Relaxed surfaces of LaRuAl4Ge2 (P4/mmm)

Miller indices refer to the conventional cell with roughly a = 4.3 Å, c = 8.4 Å. A slab's termination, or an adsorbate's site, needn't be the most stable one. Unless it was free, the lattice is the bulk crystal's, which may come from another functional.

A (111) slab (32 Al, 16 Ge, 8 La and 8 Ru atoms), relaxed in r2SCAN+rVV10:
64
Lattice="9.3857 0 0 -3.7978 11.3206 0 0 0 26.8887" pbc="T T F"
Ru 3.865 1.261 7.925
Ge 5.369 4.931 8.56
Ge 3.476 10.6 8.602
Al 1.798 2.013 8.848
Al -0.317 7.701 8.799
Al -1.134 10.714 8.814
Al 0.649 5.197 8.878
La 7.539 2.532 9.365
La 5.662 8.199 9.377
Ge 0.123 0.026 9.467
Ge -1.863 5.698 9.525
Al 5.052 0.102 9.695
Al 4.105 2.944 9.672
Al 3.226 5.776 9.711
Al 2.221 8.595 9.697
Ru 1.827 3.84 10.492
Ru -0.016 9.358 10.544
Al 0.68 1.781 11.531
Al -2.187 10.314 11.537
Ge 5.47 1.846 11.638
Al -0.33 4.653 11.559
Al -1.259 7.404 11.565
Ge 3.569 7.48 11.648
La 3.751 10.707 12.033
La 5.685 5.052 12.097
Al 3.019 2.626 12.404
Al 0.192 11.06 12.415
Ge 7.677 2.568 12.463
Al 2.059 5.413 12.455
Al 1.123 8.228 12.468
Ge 5.761 8.242 12.475
Ru 1.868 0.633 13.419
Ru -0.078 6.264 13.47
Al -0.269 1.485 14.433
Ge 3.498 4.33 14.426
Al -3.131 9.991 14.42
Ge 1.617 9.976 14.413
Al -1.229 4.272 14.485
Al -2.199 7.159 14.473
La 5.49 1.846 14.792
La 3.627 7.512 14.856
Ge 3.809 10.738 15.241
Al 2.12 2.245 15.329
Ge 5.706 5.052 15.251
Al -0.749 10.815 15.324
Al 1.11 5.117 15.357
Al 0.18 7.905 15.352
Ru -1.992 8.86 16.345
Ru -0.037 3.058 16.397
Al 7.949 1.121 17.178
Al 7.071 3.954 17.217
Al 6.123 6.796 17.193
Al 5.156 9.624 17.192
Ge 3.653 1.2 17.364
Ge 1.667 6.872 17.421
La 3.637 4.365 17.524
La 1.716 10.019 17.512
Al 1.141 1.701 18.01
Al -0.008 4.885 18.041
Al -0.874 7.505 18.075
Al -1.69 10.517 18.089
Ge 5.806 1.967 18.329
Ge 3.902 7.618 18.287
Ru 7.31 5.637 18.964

A (100) slab (12 Al, 6 Ge, 3 La and 3 Ru atoms), relaxed in r2SCAN+rVV10 with the first 8 atoms held:
24
Lattice="4.2217 0 0 0 8.3826 0 0 0 26.1942" pbc="T T F"
Ge 2.111 1.228 12.042
Al 0 2.854 12.042
Al 0 5.529 12.042
Ge 2.111 7.154 12.042
La 0 0 14.153
Al 2.111 2.854 14.153
Ru 0 4.191 14.153
Al 2.111 5.529 14.153
Ge 2.111 1.253 7.703
Ge 2.111 7.13 7.703
Al 0 2.672 7.932
Al 0 5.711 7.932
Al 2.111 2.804 9.915
Ru 0 4.191 9.855
Al 2.111 5.578 9.915
La 0 0 9.951
Ge 2.111 1.227 16.265
Al 0 2.894 16.328
Al 0 5.489 16.328
Ge 2.111 7.156 16.265
La 0 0 18.232
Al 2.111 2.816 18.424
Ru 0 4.191 18.425
Al 2.111 5.567 18.424

A (111) slab (16 Al, 8 Ge, 4 La and 4 Ru atoms), relaxed in r2SCAN+rVV10 with the first 12 atoms held:
32
Lattice="5.9704 0 0 2.9852 8.8983 0 0 0 25.9314" pbc="T T F"
La 2.985 6.895 11.081
Al 1.493 3.706 11.53
Al 4.478 3.706 11.53
Ge 5.97 8.053 11.493
Ru 5.97 1.945 12.487
Al 1.493 0.184 13.444
Al 4.478 0.184 13.444
Ge 2.985 4.737 13.481
La 5.97 5.894 13.893
Al 1.493 2.705 14.342
Al 4.478 2.705 14.342
Ge 2.985 7.051 14.305
Ge 2.986 6.628 7.65
Al 1.354 2.191 7.92
Al 4.608 2.188 7.914
La 5.97 7.894 8.4
Ge 5.97 0.057 8.557
Al 4.518 4.839 8.729
Al 7.424 4.843 8.73
Ru 2.985 2.992 9.535
Al 1.473 1.199 10.607
Al 4.499 1.2 10.605
Ge 5.97 5.735 10.705
Ru 2.985 0.934 15.324
Al 4.486 7.965 16.269
Al 7.454 7.965 16.268
Ge 5.971 3.788 16.387
La 2.985 4.816 16.569
Al 1.377 1.575 17.064
Al 4.593 1.575 17.064
Ge 5.971 6.099 17.355
Ru 2.984 8.762 18.006

A (213) slab (56 Al, 28 Ge, 14 La and 14 Ru atoms), relaxed in r2SCAN+rVV10:
112
Lattice="10.2914 0 0 3.4636 18.5595 0 0 0 26.5906" pbc="T T F"
Ru 6.887 0.68 7.937
Al 8.798 2.091 8.21
Ge 2.5 9.994 8.422
Al 10.482 11.197 8.367
Ge 6.131 13.243 8.443
Ge 0.822 0.744 8.471
Ge 4.456 3.946 8.472
Al 10.733 8.494 8.682
Al 12.269 18.01 8.722
Al 6.541 5.372 8.796
La 3.318 7.006 8.818
Al 8.25 14.665 8.788
La 4.986 16.324 8.826
Al 10.49 5.627 9.343
Al 6.512 2.615 9.364
Al 8.141 11.978 9.404
Ru 10.196 13.357 9.425
Al 12.147 14.884 9.408
Ru 8.522 4.169 9.485
Ge 2.481 4.337 9.965
Ge 6.202 7.633 9.98
Ge 4.204 13.606 9.996
Ge 7.875 16.879 9.998
Al 10.575 2.815 10.134
Al 8.426 9.058 10.077
Al 10.088 18.297 10.133
La 3.331 1.33 10.241
Al 12.298 12.104 10.158
La 5.023 10.625 10.268
Al 8.253 6.176 10.9
Ru 10.297 7.622 10.933
Al 1.988 9.242 10.933
Al 9.998 15.418 10.865
Ru 12.06 16.893 10.935
Al 3.738 18.521 10.937
Ge 4.249 7.841 11.61
Ge 5.975 17.122 11.623
Al 8.401 3.226 11.697
Al 2.021 6.322 11.744
Al 10.131 12.495 11.685
Al 3.757 15.603 11.748
Ge 6.18 1.726 11.822
La 5.135 4.78 11.792
Ge 7.918 10.999 11.776
La 6.842 14.077 11.808
Al 8.383 0.314 12.457
Ru 10.333 1.889 12.534
Al 1.986 3.485 12.521
Al 10.131 9.606 12.461
Ru 12.081 11.175 12.542
Al 3.731 12.756 12.537
Ge 4.193 2.076 13.224
Ge 5.942 11.331 13.207
Al 1.998 0.561 13.319
Al 10.12 6.781 13.267
La 6.927 8.31 13.295
Al 3.734 9.839 13.324
Al 11.856 16.06 13.272
La 8.659 17.59 13.295
Ge 7.912 5.289 13.383
Ge 9.661 14.544 13.366
Ru 1.773 5.446 14.049
Al 10.123 3.864 14.053
Al 3.723 7.014 14.129
Al 11.868 13.135 14.07
Ru 3.521 14.731 14.056
Al 5.471 16.307 14.134
Al 10.097 1.018 14.843
La 7.012 2.543 14.782
Ge 5.937 5.622 14.814
Al 11.834 10.299 14.847
La 8.72 11.84 14.799
Ge 7.674 14.895 14.769
Al 3.723 4.125 14.906
Al 5.453 13.394 14.894
Ge 9.606 8.779 14.981
Ge 11.343 18.058 14.968
Al 3.856 1.202 15.725
Al 1.575 7.378 15.658
Ru 3.557 8.999 15.658
Al 5.601 10.444 15.691
Al 3.289 16.659 15.654
Ru 5.258 18.287 15.656
La 8.831 5.996 16.322
La 10.523 15.29 16.35
Al 1.556 4.516 16.433
Al 5.429 7.562 16.514
Al 3.28 13.806 16.456
Al 7.23 16.882 16.457
Ge 9.65 3.014 16.595
Ge 7.653 8.987 16.611
Ge 11.374 12.283 16.626
Ge 9.443 18.301 16.592
Ru 5.332 12.451 17.105
Al 1.707 1.736 17.183
Ru 3.658 3.264 17.166
Al 5.713 4.642 17.187
Al 3.365 10.993 17.247
Al 7.343 14.005 17.226
La 8.868 0.297 17.764
Al 5.604 1.956 17.802
La 10.536 9.614 17.773
Al 7.313 11.248 17.794
Al 3.122 8.127 17.909
Al 5.049 17.17 17.869
Ge 7.724 3.378 18.147
Ge 9.399 12.674 18.118
Ge 13.032 15.876 18.12
Al 3.373 5.423 18.223
Ge 11.354 6.626 18.168
Al 5.057 14.529 18.381
Ru 6.967 15.94 18.654

A (112) slab (20 Al, 10 Ge, 5 La and 5 Ru atoms), relaxed in r2SCAN+rVV10:
40
Lattice="5.9704 0 0 0 10.2914 0 0 0 26.7912" pbc="T T F"
Ge 0 3.999 7.665
Al 1.547 1.943 8.124
Al 4.424 1.943 8.124
Ru 0 0.075 8.61
La 2.985 5.147 8.68
Al 1.408 8.325 8.949
Al 4.563 8.325 8.949
Ge 0 6.066 9.069
Ge 2.985 2.409 10.301
Al 1.476 0.239 10.508
Al 4.494 0.239 10.508
Ru 2.985 8.522 10.873
La 0 3.424 11.024
Al 1.447 6.561 11.348
Al 4.524 6.561 11.348
Ge 2.985 4.415 11.709
Ge 0 0.628 12.678
Al 1.516 8.709 12.909
Al 4.454 8.709 12.909
La 2.985 1.632 13.396
Ru 0 6.778 13.396
Al 1.516 4.848 13.882
Al 4.454 4.848 13.882
Ge 0 2.637 14.113
Ge 2.985 9.142 15.082
Al 1.447 6.995 15.443
Al 4.524 6.995 15.443
La 0 10.133 15.767
Ru 2.985 5.034 15.918
Al 1.476 3.026 16.283
Al 4.494 3.026 16.283
Ge 2.985 0.856 16.491
Ge 0 7.491 17.722
Al 1.408 5.231 17.842
Al 4.563 5.231 17.842
La 2.985 8.409 18.111
Ru 0 3.19 18.182
Al 1.547 1.322 18.667
Al 4.424 1.322 18.667
Ge 0 9.558 19.126

A (213) slab (28 Al, 14 Ge, 7 La and 7 Ru atoms), relaxed in r2SCAN+rVV10 with the first 24 atoms held:
56
Lattice="9.44 0 0 -1.888 10.1168 0 0 0 25.936" pbc="T T F"
Ge 0.944 2.682 10.949
La 3.776 4.228 11.043
Al 4.72 7.649 11.01
Al 2.832 0.807 11.076
Ge 6.608 5.774 11.138
Al 7.552 8.178 11.792
Ru 5.664 9.815 11.825
Al 5.664 1.335 11.859
Ge 6.608 3.739 12.513
Al 8.496 1.864 12.641
La 0 5.285 12.608
Al 0.944 8.706 12.574
Ge 2.832 6.831 12.702
Ru 3.776 0.755 13.39
Al 1.888 2.392 13.423
Al 3.776 9.235 13.357
Ge 2.832 4.796 14.077
Al 6.608 9.763 14.139
Al 4.72 2.921 14.205
La 5.664 6.342 14.172
Ge -0.944 7.888 14.266
Al 1.888 0.175 14.921
Ru 0 1.812 14.954
Al 7.552 3.449 14.987
Ge 4.752 3.624 7.738
Ge 8.483 0.64 7.88
La 1.887 1.825 8.127
Al 3.05 5.495 8.099
Al 5.73 5.846 8.68
Ru 3.996 7.648 8.769
Al 6.762 8.357 8.768
Al 2.009 9.284 8.81
Ge 0.916 4.629 9.284
Ge 4.68 1.704 9.356
Al 4.66 10.013 9.432
Al -0.889 6.459 9.496
La 7.524 3.038 9.592
Al 1.91 7.065 10.137
Ru -0.065 8.686 10.169
Al 0.011 0.359 10.309
La 1.922 7.531 15.637
Al 0.99 3.983 15.704
Al 4.706 0.731 15.759
Ge -0.821 5.915 15.843
Ge 4.729 8.882 15.903
Al 7.435 1.156 16.411
Ru 5.743 2.987 16.577
Al 3.723 4.67 16.62
Al 6.508 5.226 17.107
La 7.566 8.6 17.08
Al 1.093 1.659 17.199
Ge 0.931 9.878 17.431
Ge 4.684 6.953 17.502
Al 3.605 2.304 17.709
Al 8.475 3.301 17.688
Ru 1.679 3.839 17.958

A (223) slab (32 Al, 16 Ge, 8 La and 8 Ru atoms), relaxed in r2SCAN+rVV10 with the first 26 atoms held:
64
Lattice="5.9704 0 0 2.9852 19.0072 0 0 0 26.0927" pbc="T T F"
Al 1.493 0.407 11.139
Al 4.478 0.407 11.139
Al 4.478 12.974 11.083
Al 7.463 12.974 11.083
La 2.985 16.194 11.111
Ge 5.97 17.278 11.69
Ge 5.97 4.904 11.849
Ru 5.97 11.091 11.77
Al 1.493 2.767 12.4
Al 4.478 2.767 12.4
La 2.985 5.987 12.428
Al 1.493 9.208 12.456
Al 4.478 9.208 12.456
Ge 5.97 7.071 13.007
Ru 5.97 0.884 13.086
Ge 2.985 13.704 13.166
Al 4.478 11.568 13.716
Al 7.463 11.568 13.716
La 5.97 14.788 13.744
Al 4.478 18.008 13.772
Al 7.463 18.008 13.772
Ge 2.985 15.871 14.323
Ru 2.985 9.684 14.403
Ge 2.985 3.497 14.482
Al 1.493 1.361 15.033
Al 4.478 1.361 15.033
Ge 2.987 16.407 7.784
Ru 5.97 3.747 7.932
Al 4.51 14.398 8.482
Al 7.43 14.398 8.481
Al 1.378 1.919 8.615
Al 4.593 1.918 8.617
La 5.97 17.659 8.632
Ge 2.984 6.278 8.988
Ge 2.985 18.642 8.951
Ru 2.985 12.598 9.214
Al 1.5 4.279 9.771
Al 4.47 4.28 9.77
Al 4.402 10.629 9.838
Al 7.536 10.628 9.837
La 5.97 7.441 9.927
Ge 2.985 8.42 10.265
Ru 2.985 2.3 10.429
Ge 5.971 15.125 10.541
La 5.97 4.545 15.016
Al 1.475 7.764 15.099
Al 4.497 7.763 15.098
Ge 2.985 5.648 15.62
Ru 5.971 18.431 15.843
Ge 5.97 12.341 15.928
La 2.984 13.336 16.236
Al 4.554 10.122 16.319
Al 7.386 10.124 16.319
Al 4.469 16.462 16.366
Al 7.465 16.455 16.362
Ru 5.971 8.169 16.977
Ge 5.966 14.515 17.14
Ge 5.972 2.19 17.292
Al 4.333 18.99 17.531
Al 7.624 18.979 17.523
La 2.986 3.172 17.557
Al 1.581 6.427 17.727
Al 4.391 6.427 17.727
Ge 5.971 4.465 18.368

A (221) slab (28 Al, 14 Ge, 7 La and 7 Ru atoms), relaxed in r2SCAN+rVV10 with the first 23 atoms held:
56
Lattice="5.9704 0 0 2.9852 17.0289 0 0 0 26.8764" pbc="T T F"
Al 1.493 1.501 11.475
Al 4.478 1.501 11.475
Ru 5.97 11.333 11.709
Al 1.493 4.135 11.944
Al 4.478 4.135 11.944
Ge 2.985 14.25 12.228
La 5.97 15.459 12.444
Ge 2.985 16.668 12.659
Al 4.478 9.754 12.944
Al 7.463 9.754 12.944
Ru 2.985 2.556 13.179
Al 4.478 12.388 13.413
Al 7.463 12.388 13.413
Ge 5.97 5.474 13.698
La 2.985 6.683 13.913
Ge 5.97 7.892 14.129
Al 1.493 0.978 14.413
Al 4.478 0.978 14.413
Ru 2.985 10.809 14.648
Al 1.493 3.612 14.882
Al 4.478 3.612 14.882
Ge 5.97 13.726 15.167
La 2.985 14.936 15.383
Ge 5.97 6.568 7.862
La 2.985 7.756 8.235
Ge 5.97 9.048 8.284
Al 1.658 2.065 8.649
Al 4.313 2.065 8.649
Al 1.494 4.832 9.027
Al 4.476 4.832 9.027
Ge 5.97 14.589 9.147
Ge 2.985 0.016 9.627
La 2.985 15.984 9.638
Al 4.453 10.218 10.021
Al 7.487 10.218 10.021
Ru 5.97 3.081 10.084
Al 4.466 12.98 10.509
Al 7.474 12.98 10.509
Ge 2.985 6.001 10.804
La 5.97 7.264 11.059
Ge 2.985 8.416 11.243
Ge 5.97 16.09 15.721
Al 4.469 9.12 15.892
Al 7.472 9.12 15.892
Ru 5.97 2.048 16.153
Al 4.59 11.706 16.277
Al 7.351 11.706 16.277
Ge 2.985 5.077 16.737
La 5.97 6.097 16.731
Al 1.556 0.506 17.339
Al 4.414 0.506 17.339
Ge 2.985 7.503 17.313
Ru 5.97 10.18 17.488
Al 1.593 3.096 17.749
Al 4.377 3.096 17.749
Ru 2.985 1.554 18.97

A (110) slab (16 Al, 8 Ge, 4 La and 4 Ru atoms), relaxed in r2SCAN+rVV10 with the first 12 atoms held:
32
Lattice="5.9704 0 0 0 8.3826 0 0 0 27.5807" pbc="T T F"
Al 1.493 2.854 12.298
Al 4.478 2.854 12.298
Al 1.493 5.529 12.298
Al 4.478 5.529 12.298
La 0 0 13.79
Ge 2.985 1.228 13.79
Ru 0 4.191 13.79
Ge 2.985 7.154 13.79
Al 1.493 2.854 15.283
Al 4.478 2.854 15.283
Al 1.493 5.529 15.283
Al 4.478 5.529 15.283
Ge 2.985 1.255 7.839
Ge 2.985 7.128 7.839
La 0 0 7.997
Al 1.479 2.767 9.297
Al 4.491 2.767 9.297
Al 1.479 5.615 9.297
Al 4.491 5.615 9.297
Ru 2.985 4.191 10.695
Ge 0 1.232 10.846
Ge 0 7.151 10.846
La 2.985 0 10.876
La 2.985 0 16.708
Ge 0 1.211 16.842
Ru 2.985 4.191 16.798
Ge 0 7.172 16.842
Al 1.429 2.881 18.254
Al 4.541 2.881 18.254
Al 1.429 5.501 18.254
Al 4.541 5.501 18.254
Ru 0 4.191 19.685

A (214) slab (32 Al, 16 Ge, 8 La and 8 Ru atoms), relaxed in r2SCAN+rVV10:
64
Lattice="9.44 0 0 3.776 11.2828 0 0 0 26.4734" pbc="T T F"
Ge 6.668 6.599 8.07
Al 4.877 8.333 8.145
Al 9.57 1.173 8.424
Ge 10.46 3.664 8.371
Ru 5.639 10.635 8.408
La 3.817 4.921 8.574
Al 7.552 9.041 8.58
Al 2.741 1.707 8.83
Al 10.244 9.739 9.143
Ge 2.699 7.807 9.369
Al 5.772 2.221 9.489
Ru 7.585 0.57 9.757
Ge 6.618 4.769 9.775
La 9.397 6.209 9.836
Al 3.773 10.205 9.896
Al 8.512 2.948 10.156
Al 6.605 10.939 10.591
Al 1.857 3.562 10.87
Ru 3.821 1.944 11.074
Ge 8.481 9.096 11.055
Ge 2.836 6.082 11.231
Al 5.671 0.261 11.31
La 5.686 7.466 11.304
Al 4.74 4.215 11.62
Al 8.507 0.97 11.964
Al 7.547 4.802 12.331
Ge 4.725 10.372 12.387
La 11.328 8.897 12.453
Ru 9.463 3.197 12.555
Al 1.936 1.59 12.69
Ge 8.521 7.28 12.704
Al 10.422 5.453 13.065
Al 4.682 2.22 13.408
Ge 6.583 0.393 13.77
Al 3.728 6.083 13.784
Ru 5.64 4.475 13.919
La 7.552 10.058 14.021
Al 7.557 2.871 14.143
Ge 4.715 8.583 14.087
Al 6.597 6.703 14.51
Al 10.364 3.457 14.854
La 9.418 0.207 15.169
Ge 2.828 1.591 15.242
Al 9.433 7.412 15.163
Ru 11.283 5.729 15.4
Ge 10.399 9.86 15.419
Al 3.807 4.111 15.604
Al 2.835 8.016 15.882
Al 6.592 4.725 16.317
La 5.707 1.464 16.637
Al 5.666 8.751 16.578
Ge 8.486 2.903 16.699
Ru 7.518 7.103 16.717
Al 9.332 5.452 16.984
Ge 6.741 11.148 17.104
Al 8.636 9.216 17.33
Al 2.923 5.966 17.644
La 1.847 2.752 17.9
Al 11.327 9.915 17.893
Al 5.534 6.5 18.05
Ge 4.644 4.009 18.102
Ru 3.801 8.321 18.066
Al 4.563 10.623 18.328
Ge 8.436 1.074 18.403

A (212) slab (24 Al, 12 Ge, 6 La and 6 Ru atoms), relaxed in r2SCAN+rVV10:
48
Lattice="9.3857 0 0 -1.8989 9.247 0 0 0 25.3459" pbc="T T F"
Al 1.148 8.363 7.868
Al 1.511 1.336 7.987
Ge -1.691 8.398 8.03
Ru 1.895 6.115 8.44
Ge 5.344 4.007 8.478
La 7.698 1.573 8.558
Al 0.617 4.072 8.709
Al 4.026 1.834 9.042
Al -0.286 6.646 9.476
Ge 7.546 4.424 9.629
Al 3.214 4.536 9.846
Ru 1.857 2.432 10.141
La 5.73 6.93 10.107
Ge 3.551 9.234 10.133
Al 0.67 0.167 10.419
Al 2.064 7.114 10.629
Al -0.347 2.839 11.291
Al 3.075 0.613 11.456
Ge 7.542 0.63 11.472
Ru -0.063 7.685 11.816
La 5.603 3.081 11.853
Al 8.137 5.498 12.078
Ge 3.543 5.544 12.206
Al 2.117 3.307 12.432
Al 7.16 8.235 12.914
Ge 5.734 5.998 13.14
Al 1.14 6.044 13.268
Ru -0.046 3.857 13.529
La 3.674 8.461 13.493
Ge 3.634 1.665 13.874
Al 8.101 1.682 13.89
Al 0.238 8.703 14.055
Al 7.213 4.428 14.717
Al 1.12 2.128 14.927
Ge 5.726 2.308 15.213
La 3.547 4.612 15.239
Ru 7.42 9.11 15.205
Al 6.062 7.006 15.5
Ge 1.731 7.118 15.717
Al 0.177 4.896 15.87
Al 7.149 0.461 16.304
Al -0.726 7.47 16.637
La 3.478 0.722 16.787
Ru 7.381 5.427 16.906
Ge 3.933 7.535 16.868
Ge 1.582 3.144 17.316
Al 0.279 0.959 17.359
Al 8.128 3.179 17.478

A (114) slab (24 Al, 12 Ge, 6 La and 6 Ru atoms), relaxed in r2SCAN+rVV10:
48
Lattice="5.9704 0 0 0 14.5893 0 0 0 25.6357" pbc="T T F"
Ge 0 12.727 7.817
Al 1.329 0.292 8.442
Al 4.641 0.292 8.442
Ru 0 2.477 8.619
Al 1.508 4.45 8.803
Al 4.463 4.45 8.803
La 0 9.877 8.782
Ge 0 6.604 9.038
Ge 2.985 10.321 9.414
Al 1.548 12.552 9.931
Al 4.422 12.552 9.931
Ru 2.985 0.073 10.255
La 2.985 7.314 10.386
Al 1.465 2.054 10.479
Al 4.506 2.054 10.479
Ge 2.985 4.151 10.98
Ge 0 7.929 11.217
Al 1.539 10.133 11.685
Al 4.432 10.133 11.685
La 0 4.878 12.02
Ru 0 12.09 11.957
Al 1.51 14.068 12.169
Al 4.46 14.068 12.169
Ge 0 1.651 12.644
Ge 2.985 5.539 12.992
Al 1.475 7.711 13.467
Al 4.495 7.711 13.467
La 2.985 2.311 13.616
Ru 2.985 9.689 13.679
Al 1.447 11.646 13.95
Al 4.524 11.646 13.95
Ge 2.985 13.85 14.419
Ge 0 3.039 14.656
Al 1.52 5.135 15.157
Al 4.45 5.135 15.157
La 0 14.465 15.25
Ru 0 7.116 15.381
Al 1.437 9.227 15.704
Al 4.533 9.227 15.704
Ge 0 11.458 16.222
Ge 2.985 0.586 16.597
Al 1.477 2.739 16.832
Al 4.493 2.739 16.832
La 2.985 11.902 16.854
Ru 2.985 4.713 17.017
Al 1.656 6.898 17.194
Al 4.314 6.898 17.194
Ge 2.985 9.052 17.819

A (223) slab (32 Al, 16 Ge, 8 La and 8 Ru atoms), relaxed in r2SCAN+rVV10 with the first 24 atoms held:
64
Lattice="5.9704 0 0 2.9852 19.0072 0 0 0 25.6214" pbc="T T F"
Al 1.493 2.767 11.163
Al 4.478 2.767 11.163
La 2.985 5.987 11.191
Al 1.493 9.208 11.219
Al 4.478 9.208 11.219
Ru 5.97 0.884 11.849
Ge 5.97 7.071 11.77
Ge 2.985 13.704 11.929
Al 4.478 11.568 12.479
Al 7.463 11.568 12.479
La 5.97 14.788 12.507
Al 4.478 18.008 12.535
Al 7.463 18.008 12.535
Ge 2.985 15.871 13.086
Ge 2.985 3.497 13.245
Ru 2.985 9.684 13.166
Al 1.493 1.361 13.796
Al 4.478 1.361 13.796
La 5.97 4.581 13.824
Al 1.493 7.801 13.852
Al 4.478 7.801 13.852
Ge 2.985 5.664 14.403
Ru 5.97 18.485 14.482
Ge 5.97 12.298 14.562
Ge 2.985 6.278 7.766
Ru 2.985 12.554 8.012
Ge 5.97 1.924 8.504
Al 1.506 4.302 8.599
Al 4.464 4.302 8.599
La 5.97 7.438 8.713
Al 4.362 10.718 8.685
Al 7.579 10.719 8.686
Ge 2.985 8.444 9.017
Ge 5.971 15.033 9.026
Ru 2.985 2.389 9.245
Al 4.481 13.06 9.859
Al 7.46 13.06 9.859
Al 1.6 0.346 9.972
Al 4.369 0.346 9.972
La 2.985 16.203 9.986
Ge 5.97 17.171 10.311
Ru 5.97 11.09 10.504
Ge 5.971 4.914 10.64
Al 4.428 10.138 15.141
Al 7.514 10.138 15.142
La 2.985 13.337 15.09
Al 4.468 16.55 15.165
Al 7.474 16.55 15.165
Ge 5.971 14.424 15.713
Ru 5.971 8.218 15.915
Ge 5.97 2.133 16.017
La 2.985 3.099 16.298
Al 1.485 6.259 16.44
Al 4.485 6.261 16.441
Al 4.397 18.909 16.406
Al 7.545 18.908 16.406
Ru 2.986 16.936 17.061
Ge 5.97 4.31 17.236
Ge 2.985 11.009 17.415
Al 1.656 8.782 17.585
Al 4.317 8.787 17.584
La 5.97 11.846 17.575
Al 4.555 15.229 17.791
Al 7.382 15.237 17.792

A (113) slab (48 Al, 24 Ge, 12 La and 12 Ru atoms), relaxed in r2SCAN+rVV10:
96
Lattice="11.9407 0 0 2.9852 12.2666 0 0 0 27.8799" pbc="T T F"
La 11.938 0.151 8.121
Ge 2.923 0.727 8.618
Ge 9.011 0.744 8.602
Al 4.483 7.122 8.848
Al 10.497 7.075 8.843
Al 13.418 7.084 8.832
Ge 8.966 9.188 8.798
Ge 2.974 9.28 8.752
Al 1.592 3.022 8.853
Al 10.354 3.03 8.866
Ru 2.996 5.136 8.941
Ru 8.94 5.141 8.948
Al 7.414 7.115 8.864
Al 4.279 2.975 9.064
Al 7.663 2.977 9.079
La 5.989 10.155 9.982
La 11.916 10.151 9.962
Ge 2.982 10.872 10.73
Ge 8.956 10.904 10.652
Al 4.484 0.856 10.81
Al 7.452 0.852 10.815
Ru 11.942 2.899 10.8
Al 1.514 4.916 10.817
Al 10.433 4.922 10.822
Al 4.456 4.976 10.847
Al 1.544 0.864 10.856
Al 10.389 0.866 10.854
Ru 5.968 2.959 10.861
Al 7.473 4.983 10.852
Ge 11.949 7.089 11.049
Ge 5.958 7.125 11.062
La 2.976 7.952 11.957
La 8.961 7.973 11.982
Al 1.474 2.672 12.809
Al 4.477 2.656 12.833
Al 7.457 2.665 12.831
Al 10.471 2.677 12.806
Ge 11.936 8.782 12.826
Ru 2.99 0.667 12.907
Ru 8.947 0.683 12.901
Ge 5.974 8.792 12.857
Al 4.448 10.958 12.947
Al 7.511 10.954 12.936
Al 10.405 10.965 12.936
Ge 2.978 4.882 13.043
Ge 8.964 4.888 13.041
Al 13.454 10.97 12.951
La 5.963 5.677 13.899
La 11.948 5.779 13.981
Ge 2.992 6.574 14.837
Ge 8.947 6.569 14.839
Al 1.523 0.499 14.933
Al 4.457 0.486 14.928
Al 7.506 0.491 14.944
Al 10.4 0.503 14.944
Ge 11.937 2.665 15.023
Al 10.454 8.792 15.049
Al 13.434 8.801 15.047
Ru 2.98 10.79 14.973
Ru 8.964 10.773 14.979
Ge 5.975 2.675 15.054
Al 4.496 8.784 15.071
Al 7.44 8.78 15.074
La 2.995 3.505 15.923
La 8.951 3.484 15.897
Ge 11.953 4.331 16.818
Ge 5.962 4.368 16.831
Al 10.438 6.474 17.028
Al 13.455 6.481 17.033
Ru 11.943 8.498 17.018
Al 4.426 10.592 17.024
Al 7.522 10.59 17.026
Ge 2.989 0.585 17.149
Al 4.457 6.541 17.063
Al 7.478 6.535 17.058
Ru 5.969 8.558 17.08
Al 10.459 10.605 17.065
Al 13.427 10.601 17.069
Ge 8.955 0.553 17.228
La 5.995 1.306 17.918
La 11.922 1.302 17.897
Al 10.248 8.48 18.801
Al 13.632 8.482 18.816
Ru 2.974 6.321 18.939
Ru 8.971 6.315 18.932
Al 1.487 4.334 19.032
Al 10.497 4.341 19.016
Al 4.494 4.372 19.048
Al 7.414 4.381 19.037
Al 4.378 8.434 19.027
Al 7.557 8.427 19.014
Ge 2.996 2.177 19.128
Ge 8.945 2.269 19.082
Ge 3.047 10.73 19.262
Ge 8.9 10.713 19.278
La 5.973 11.306 19.759
